Relaxed structures from a DFT study of these cases:
- an inhibitor layer of methoxytrimethylsilane (bound by SiMe3(OMe) → SiC4H11O* + ½ H2) on bare Ru(0001)
- a full inhibitor layer of methoxytrimethylsilane (bound by SiMe3(OMe) → SiC4H11O* + ½ H2) on bare Ru(0001)

They can include metastable forms and reference structures, such as a clean host or a free molecule. Learned potentials proposed many of the starting structures, and made any amorphous part.

A slab (C12H33O3Ru100Si3), relaxed in r2SCAN+rVV10 with the first 50 atoms held:
151
Lattice="13.485 0 0 -6.7425 11.6784 0 0 0 25" pbc="T T F"
Ru 0 1.557 6
Ru 2.697 1.557 6
Ru 5.394 1.557 6
Ru 8.091 1.557 6
Ru 10.788 1.557 6
Ru -1.349 3.893 6
Ru 1.348 3.893 6
Ru 4.045 3.893 6
Ru 6.742 3.893 6
Ru 9.439 3.893 6
Ru -2.697 6.229 6
Ru 0 6.229 6
Ru 2.697 6.229 6
Ru 5.394 6.229 6
Ru 8.091 6.229 6
Ru -4.046 8.564 6
Ru -1.349 8.564 6
Ru 1.348 8.564 6
Ru 4.045 8.564 6
Ru 6.742 8.564 6
Ru -5.394 10.9 6
Ru -2.697 10.9 6
Ru 0 10.9 6
Ru 2.697 10.9 6
Ru 5.394 10.9 6
Ru 1.348 0.779 8.126
Ru 4.045 0.779 8.126
Ru 6.742 0.779 8.126
Ru 9.439 0.779 8.126
Ru 12.136 0.779 8.126
Ru 0 3.114 8.126
Ru 2.697 3.114 8.126
Ru 5.394 3.114 8.126
Ru 8.091 3.114 8.126
Ru 10.788 3.114 8.126
Ru -1.349 5.45 8.126
Ru 1.348 5.45 8.126
Ru 4.045 5.45 8.126
Ru 6.742 5.45 8.126
Ru 9.439 5.45 8.126
Ru -2.697 7.786 8.126
Ru 0 7.786 8.126
Ru 2.697 7.786 8.126
Ru 5.394 7.786 8.126
Ru 8.091 7.786 8.126
Ru -4.046 10.121 8.126
Ru -1.349 10.121 8.126
Ru 1.348 10.121 8.126
Ru 4.045 10.121 8.126
Ru 6.742 10.121 8.126
Ru 8.066 1.546 10.211
Ru 0 1.556 10.248
Ru 5.391 1.558 10.241
Ru 4.044 3.886 10.245
Ru 6.745 3.892 10.247
Ru 2.683 6.236 10.244
Ru 8.106 6.229 10.194
Ru 6.744 8.549 10.248
Ru -5.388 10.913 10.229
Ru 0.008 10.905 10.241
Ru 5.378 10.906 10.239
Ru 2.706 1.558 10.269
Ru 10.78 1.555 10.265
Ru -1.349 3.893 10.25
Ru 1.341 3.898 10.263
Ru 9.442 3.893 10.26
Ru -2.694 6.227 10.253
Ru -0.002 6.225 10.254
Ru 5.408 6.238 10.251
Ru -4.044 8.554 10.254
Ru -1.351 8.565 10.255
Ru 1.351 8.557 10.252
Ru 4.048 8.565 10.266
Ru -2.694 10.896 10.257
Ru 2.704 10.91 10.263
Ru 4.06 0.734 12.341
Ru 1.356 0.81 12.276
Ru 12.176 0.783 12.335
Ru 0.004 3.133 12.291
Ru 2.647 3.108 12.316
Ru 8.107 3.114 12.327
Ru 10.805 3.174 12.308
Ru 6.711 5.417 12.323
Ru -1.353 5.45 12.309
Ru 1.32 5.459 12.302
Ru 4.043 5.469 12.302
Ru 9.424 5.458 12.287
Ru -2.664 7.754 12.303
Ru 0 7.796 12.307
Ru 2.67 7.807 12.297
Ru 8.088 7.817 12.328
Ru -4.044 10.083 12.305
Ru -1.317 10.103 12.289
Ru 1.35 10.076 12.301
Ru 4.019 10.105 12.301
Ru 6.766 10.124 12.266
Ru 6.731 0.761 12.358
Ru 5.376 7.804 12.356
Ru 9.489 0.764 12.485
Ru 5.333 3.158 12.51
C 8.034 1.47 13.751
C 5.483 4.757 13.83
C 7.949 9.182 14.015
H 8.115 2.644 14.056
H 4.443 5.264 14.088
H 7.191 10.047 14.144
H -4.588 9.615 14.414
O 12.186 0.627 14.519
O 4.324 0.741 14.521
Si 10.467 0.838 14.649
Si 4.672 2.421 14.662
H 2.23 3.213 14.688
O 5.619 7.824 14.687
H 7.795 1.106 14.756
H 5.928 4.79 14.83
H 0.666 0.946 14.967
H 8.027 5.801 15.037
H 3.63 7.405 14.97
H 10.553 3.327 15.119
H -0.364 2.38 15.156
C -0.319 1.294 15.3
Si 7.16 8.112 15.325
H 3.597 10.152 15.319
H -2.721 10.565 15.323
C 3.078 3.141 15.389
H 2.645 0.009 15.5
C -3.006 11.603 15.518
C 4.536 7.502 15.57
C 10.313 2.415 15.678
H 3.244 4.149 15.776
C 8.055 6.559 15.823
C 3.242 11.083 15.768
H 6.796 3.052 15.891
H 2.158 10.992 15.868
H 9.109 6.792 16.008
C 5.901 2.468 16.111
H 9.293 2.524 16.053
H 4.729 6.554 16.083
H 2.743 2.514 16.224
H 4.396 8.295 16.308
H -0.457 1.049 16.359
H 6.226 1.456 16.369
H 4.107 0.222 16.504
H 10.975 2.371 16.548
H 6.29 10.046 16.607
H 7.641 6.143 16.747
C 6.905 9.174 16.847
H 3.678 11.184 16.769
H 5.431 2.899 16.999
H 7.874 9.536 17.205
H 6.432 8.639 17.674
